Relaxed point defects in GeZn2GaNi4 (P4/mmm)

Each is one defect in a periodic cell, named by the atoms that it adds and removes. Nearby atoms may have rearranged, and its site needn't be the most stable one. Unless it was free, the lattice is the bulk crystal's, which may come from another functional.

One interstitial C atom (CGa8Ge8Ni32Zn16), relaxed in r2SCAN with the lattice free:
65
Lattice="7.9917 -0.0974 5.9859 7.9918 -0.0973 -5.9858 -0.0975 7.9918 -5.9858" pbc="T T T"
Ni 9.88 7.84 -10.411
Ni 7.868 5.962 -10.227
Ga 9.939 5.879 -8.862
Ga 5.803 6.028 -8.906
Zn 11.893 7.833 -8.903
Zn 7.946 3.885 -8.727
Ni 7.834 6.055 -7.455
Ni 3.811 5.991 -7.362
Ni 1.962 7.84 -7.362
Zn 9.973 5.913 -6.196
Ge 11.893 7.833 -6.188
Ge 7.946 3.885 -6.121
Zn 5.866 5.965 -5.972
Ge 3.901 7.93 -5.854
Zn 1.852 5.881 -5.813
Ni 7.894 1.835 -4.746
Ni 5.895 3.834 -4.746
Ni 9.996 3.937 -4.746
Ni 7.997 5.936 -4.746
Ni 11.926 5.907 -4.661
Ni 13.819 7.8 -4.661
Ni 9.967 7.866 -4.661
Ni 11.983 1.854 -4.426
Ni 3.908 5.917 -4.426
Ni 2.03 3.905 -4.242
Ni 13.861 3.866 -4.242
Zn 7.946 3.885 -3.362
Ga 5.934 1.874 -3.134
Ga 9.884 1.947 -3.132
Ga 6.007 5.824 -3.132
Ga 9.957 5.897 -3.134
Zn 7.883 0.017 -3.015
Zn 4.077 3.823 -3.015
Zn 11.814 3.948 -3.015
Zn 8.008 7.753 -3.015
Zn 11.893 7.833 -3.014
Ga 2.096 1.84 -2.921
Ga 13.943 1.794 -2.876
Ni 7.888 1.98 -1.572
Ni 6.041 3.827 -1.572
Ni 9.851 3.943 -1.572
Ni 8.003 5.79 -1.572
Ni 9.871 0.061 -1.522
Ni 11.77 1.96 -1.522
Ni 2.124 3.871 -1.469
Ni 13.767 3.9 -1.469
Ni 4.121 5.811 -1.522
Ni 6.02 7.709 -1.522
Ni 5.938 0.028 -1.376
Ni 4.089 1.877 -1.376
C 7.946 3.885 -1.292
Zn 13.909 1.76 -0.21
Ge 7.964 0.021 0.01
Zn 2.034 1.903 0.014
Zn 9.852 1.979 0.043
Ge 4.082 3.904 0.01
Ge 11.809 3.867 0.01
Zn 6.039 5.792 0.043
Ge 7.927 7.749 0.01
Zn 6.047 1.987 0.173
Ge 7.946 3.885 0.641
Ni 11.957 1.767 1.325
Ni 6.011 -0.069 1.56
Ni 8.023 1.809 1.744
Ni 8.057 1.715 4.517
